Relaxed surfaces of Ge3Si5 (P-3m1)

Miller indices refer to the conventional cell with roughly a = 3.9 Å, c = 25.7 Å. A slab's termination, or an adsorbate's site, needn't be the most stable one. Unless it was free, the lattice is the bulk crystal's, which may come from another functional.

A (0001) slab (12 Ge and 20 Si atoms), relaxed in r2SCAN+rVV10:
32
Lattice="3.8807 0 0 0 6.7215 0 0 0 38.728" pbc="T T F"
Ge 0.286 1.833 6.793
Ge 2.251 0.441 7.426
Ge 3.755 2.137 9.325
Ge 1.942 5.605 9.298
Ge 3.866 4.442 10.114
Ge 1.799 1.077 10.363
Si 0.015 4.413 12.571
Si 1.947 1.05 12.73
Si 0.008 2.195 13.439
Si 1.954 5.507 13.4
Si 3.88 2.182 15.807
Si 1.945 5.518 15.78
Si 1.94 1.043 16.564
Si 0.004 4.416 16.588
Si 1.943 1.044 18.937
Si 0.003 4.414 18.958
Si 0.003 2.164 19.718
Si 1.943 5.534 19.74
Si 0.005 2.161 22.088
Si 1.942 5.536 22.114
Si 1.946 1.064 22.9
Si 0.001 4.393 22.867
Si 3.874 4.387 25.233
Si 1.947 1.078 25.283
Si 1.931 5.533 25.936
Si 0.009 2.175 26.125
Ge 1.915 5.478 28.296
Ge 0.031 2.13 28.597
Ge 3.852 4.448 29.307
Ge 1.982 0.911 29.429
Ge 3.669 5.939 31.294
Ge 1.741 0.585 31.972

A (10-10) slab (24 Ge and 40 Si atoms), relaxed in r2SCAN+rVV10:
64
Lattice="3.8807 0 0 0 25.692 0 0 0 25.1026" pbc="T T F"
Ge 1.94 0.307 6.49
Si 1.94 6.893 6.949
Si 1.94 19.414 6.872
Si 1.94 13.188 6.991
Ge 1.94 2.547 7.295
Ge 1.94 21.646 7.344
Si 1.94 9.049 7.489
Si 1.94 15.352 7.492
Ge 0 3.796 7.947
Ge 0 22.91 7.936
Ge 0 25.369 7.877
Si 0 6.195 8.065
Si 0 10.141 8.127
Si 0 12.493 8.106
Si 0 16.448 8.121
Si 0 18.802 8.063
Ge 0 0.404 10.21
Ge 0 2.847 10.259
Si 0 6.903 10.324
Si 0 13.239 10.343
Si 0 19.554 10.298
Ge 0 21.96 10.254
Si 0 9.272 10.358
Si 0 15.605 10.361
Ge 1.94 3.742 11.416
Si 1.94 6.147 11.44
Si 1.94 10.082 11.448
Si 1.94 12.456 11.44
Si 1.94 16.425 11.442
Si 1.94 18.801 11.423
Ge 1.94 22.838 11.419
Ge 1.94 25.277 11.407
Ge 1.94 0.415 13.695
Ge 1.94 2.854 13.684
Si 1.94 6.892 13.68
Si 1.94 9.267 13.66
Si 1.94 13.236 13.662
Si 1.94 15.61 13.655
Si 1.94 19.545 13.663
Ge 1.94 21.95 13.686
Si 0 10.087 14.741
Si 0 16.42 14.745
Ge 0 3.732 14.849
Si 0 6.138 14.804
Si 0 12.453 14.759
Si 0 18.789 14.778
Ge 0 22.845 14.843
Ge 0 25.288 14.892
Si 0 6.89 17.04
Si 0 9.244 16.982
Si 0 13.199 16.997
Si 0 15.551 16.976
Si 0 19.497 17.037
Ge 0 0.323 17.226
Ge 0 2.782 17.166
Ge 0 21.896 17.155
Si 1.94 10.34 17.61
Si 1.94 16.643 17.613
Ge 1.94 4.046 17.758
Ge 1.94 23.145 17.808
Si 1.94 12.504 18.112
Si 1.94 6.278 18.23
Si 1.94 18.799 18.153
Ge 1.94 25.385 18.612

A (10-11) slab (48 Ge and 80 Si atoms), relaxed in r2SCAN+rVV10:
128
Lattice="7.7614 0 0 1.9403 25.9109 0 0 0 26.8655" pbc="T T F"
Ge 4.543 22.146 6.683
Ge 7.335 25.03 6.818
Si 7.836 6.229 7.165
Ge 6.914 22.62 7.241
Si 3.876 8.82 7.293
Ge 4.918 24.476 7.336
Ge 2.51 2.972 7.458
Si 3.884 6.619 7.642
Si 7.765 8.338 7.906
Si 3.886 12.563 7.954
Ge 4.835 3.249 8.144
Si 2.028 5.287 8.095
Si 5.826 5.425 8.071
Si 7.755 14.934 8.243
Si 7.764 12.718 8.504
Si 7.753 18.717 8.509
Si 1.999 9.293 8.626
Si 5.761 9.282 8.628
Si 3.877 14.644 8.758
Si 1.988 11.625 8.96
Si 5.781 11.619 8.964
Ge 7.719 21.075 8.979
Ge 3.93 21.189 8.958
Si 3.886 18.86 9.224
Ge 7.666 25.253 9.341
Ge 3.954 25.336 9.418
Si 1.878 15.561 9.49
Si 5.876 15.552 9.502
Ge 2.036 1.87 9.643
Si 5.921 17.897 9.748
Ge 5.801 1.762 9.798
Si 1.838 17.908 9.753
Ge 1.923 21.909 10.119
Ge 5.836 21.876 10.331
Ge 1.946 24.336 10.343
Si 1.976 5.841 10.417
Si 5.807 5.847 10.435
Ge 5.811 24.307 10.619
Si 1.949 8.188 10.731
Si 5.817 8.197 10.74
Ge 7.82 2.553 10.91
Ge 3.863 2.496 11.134
Si 1.94 12.119 11.282
Si 5.827 12.117 11.286
Si 3.888 4.898 11.44
Si 7.776 4.916 11.369
Si 1.943 14.463 11.598
Si 5.831 14.461 11.61
Si 3.88 8.825 11.94
Si 7.769 8.833 11.917
Si 1.954 18.375 12.082
Si 5.834 18.367 12.097
Si 3.882 11.177 12.254
Si 7.766 11.18 12.255
Ge 1.955 20.764 12.307
Ge 5.889 20.728 12.454
Ge 1.965 24.876 12.746
Si 3.883 15.102 12.785
Si 7.772 15.1 12.806
Ge 5.818 24.86 12.971
Ge 7.821 1.39 13.071
Si 3.889 17.454 13.076
Si 7.777 17.455 13.109
Ge 3.891 1.359 13.274
Ge 3.893 21.492 13.572
Si 3.89 5.385 13.745
Si 7.777 5.389 13.699
Ge 7.836 21.43 13.704
Ge 7.825 23.86 13.851
Si 3.884 7.739 14.029
Si 7.772 7.744 14.005
Ge 3.84 23.894 13.982
Ge 5.902 2.11 14.367
Ge 1.925 2.067 14.497
Si 3.882 11.665 14.555
Si 7.766 11.665 14.557
Si 1.947 4.46 14.723
Si 5.841 4.473 14.723
Si 3.88 14.014 14.872
Si 7.77 14.011 14.894
Si 1.943 8.382 15.211
Si 5.83 8.384 15.201
Si 7.774 17.922 15.438
Si 3.888 17.956 15.384
Si 1.941 10.725 15.528
Si 5.827 10.727 15.524
Ge 3.871 20.364 15.709
Ge 7.828 20.283 15.889
Si 5.817 14.644 16.07
Si 1.95 14.656 16.08
Ge 7.844 24.41 16.187
Si 1.975 17.002 16.395
Si 5.806 16.994 16.376
Ge 3.817 24.415 16.407
Ge 5.839 0.926 16.482
Ge 1.877 0.922 16.678
Ge 5.837 21.087 17.035
Si 1.844 4.938 17.053
Si 5.916 4.951 17.072
Ge 2.018 20.972 17.174
Si 1.882 7.284 17.318
Si 5.869 7.296 17.309
Ge 5.88 23.528 17.34
Si 3.885 3.95 17.548
Ge 1.882 23.402 17.484
Ge 3.911 1.617 17.816
Ge 7.703 1.818 17.818
Si 5.782 11.221 17.847
Si 1.989 11.218 17.85
Si 3.875 8.211 18.053
Si 1.999 13.551 18.185
Si 5.763 13.558 18.182
Si 7.758 4.153 18.303
Si 7.765 10.124 18.306
Si 7.756 7.907 18.563
Si 5.829 17.417 18.738
Si 2.025 17.543 18.72
Ge 4.831 19.593 18.67
Si 3.885 10.289 18.867
Si 7.765 14.504 18.905
Si 3.888 16.221 19.17
Ge 2.503 19.856 19.343
Si 3.879 14.019 19.518
Ge 6.733 24.429 19.482
Ge 6.699 0.42 19.583
Si 7.834 16.611 19.657
Ge 9.137 23.958 19.88
Ge 4.306 0.862 20.251

A (01-11) slab (48 Ge and 80 Si atoms), relaxed in r2SCAN+rVV10:
128
Lattice="7.7614 0 0 -1.9403 25.9109 0 0 0 27.4212" pbc="T T F"
Si 5.835 6.893 7.089
Si 1.87 9.514 7.095
Ge 1.942 0.391 7.627
Ge 5.824 0.434 7.647
Si 5.821 9.085 7.562
Si 1.938 7.376 7.735
Si -0.739 12.643 7.801
Si 3.888 10.28 8.002
Ge 1.942 2.715 8.138
Si -0.089 10.398 8.062
Ge 5.821 2.759 8.153
Si 4.826 12.372 8.328
Si 3.956 6.45 8.448
Si -0.064 6.439 8.459
Ge 0.021 4.049 8.645
Ge 3.862 4.057 8.634
Si 0.001 19.818 8.871
Si 3.884 19.821 8.899
Ge 0.002 22.094 9.036
Ge 3.883 22.09 9.036
Ge 1.943 25.859 9.085
Ge 5.823 25.858 9.088
Si 3.88 16.118 9.244
Ge 1.945 23.424 9.441
Ge 5.821 23.422 9.447
Si -0.067 13.691 9.837
Si 3.908 13.84 9.878
Si -0.016 16.009 9.919
Si 1.931 19.325 10.122
Si 5.833 19.333 10.13
Si -0.02 9.793 10.362
Si 3.912 9.778 10.353
Si 2.023 16.986 10.423
Si 5.72 16.997 10.428
Si -0.004 7.443 10.618
Si 3.895 7.427 10.616
Si 1.933 13.037 10.921
Ge 3.881 3.405 11.05
Ge 0.007 3.401 11.057
Si 5.807 13.102 11.13
Ge 0.007 0.97 11.309
Ge 3.883 0.973 11.305
Si 1.951 10.707 11.309
Si 5.821 10.734 11.362
Si 1.943 6.817 11.801
Si 5.827 6.818 11.828
Ge 1.942 22.786 11.862
Ge 5.829 22.786 11.868
Ge 1.945 4.432 12.098
Ge 5.824 4.431 12.089
Si 1.939 20.405 12.217
Si 5.831 20.405 12.226
Ge 1.946 0.313 12.603
Ge 5.824 0.313 12.597
Si 1.922 16.487 12.747
Si 5.839 16.499 12.773
Ge 0.007 23.806 12.914
Ge 3.884 23.805 12.907
Si 1.884 14.133 13.024
Si 5.807 14.178 13.202
Si 0.008 19.807 13.447
Si 3.881 19.797 13.415
Si 1.94 10.208 13.628
Si 5.819 10.206 13.654
Si 3.874 17.44 13.706
Si 0.011 17.45 13.753
Si 1.938 7.848 13.927
Si 5.822 7.851 13.946
Si 3.808 13.481 14.21
Si 0.002 13.512 14.341
Ge 5.822 3.845 14.45
Ge 1.943 3.848 14.46
Si -0.006 11.159 14.614
Si 3.882 11.157 14.615
Ge 1.946 1.429 14.767
Ge 5.824 1.427 14.764
Si 0.003 7.246 15.148
Si 3.877 7.246 15.145
Ge 0.009 23.223 15.275
Ge 3.888 23.22 15.27
Ge -0.002 4.865 15.501
Ge 3.886 4.865 15.502
Si 3.892 20.831 15.533
Si 0.009 20.84 15.571
Si 3.882 16.916 16.005
Ge 0.004 0.771 16.056
Ge 3.886 0.768 16.061
Si 0.021 16.945 16.065
Si 3.819 14.554 16.28
Ge 1.948 24.247 16.317
Ge 5.829 24.252 16.308
Si 0.028 14.61 16.449
Si 5.822 20.207 16.746
Si 1.963 20.231 16.751
Si 0.095 10.665 16.939
Si 3.769 10.654 16.957
Si 1.979 17.883 17.013
Si 5.808 17.856 17.005
Si -0.005 8.326 17.244
Si 3.885 8.317 17.243
Si 5.806 11.641 17.422
Si 5.757 13.959 17.497
Si 1.951 13.797 17.567
Ge 0.001 4.226 17.921
Ge 3.883 4.229 17.922
Si 1.933 11.513 18.166
Ge 0.001 1.791 18.279
Ge 3.891 1.793 18.281
Ge 1.94 5.555 18.332
Ge 5.824 5.56 18.328
Si 1.94 7.824 18.476
Si 5.822 7.835 18.489
Ge 1.932 23.595 18.733
Ge 5.848 23.601 18.719
Si 2.032 21.203 18.919
Si 5.767 21.211 18.904
Si 2.921 15.266 19.067
Ge 0.009 24.936 19.225
Ge 3.889 24.893 19.217
Si 5.747 17.237 19.3
Si 1.981 17.364 19.36
Si 5.13 14.982 19.573
Si 0.012 20.279 19.626
Ge 1.946 1.349 19.734
Ge 5.828 1.306 19.725
Si 3.907 18.565 19.803
Si -0.049 18.135 20.234
Si 3.91 20.756 20.278
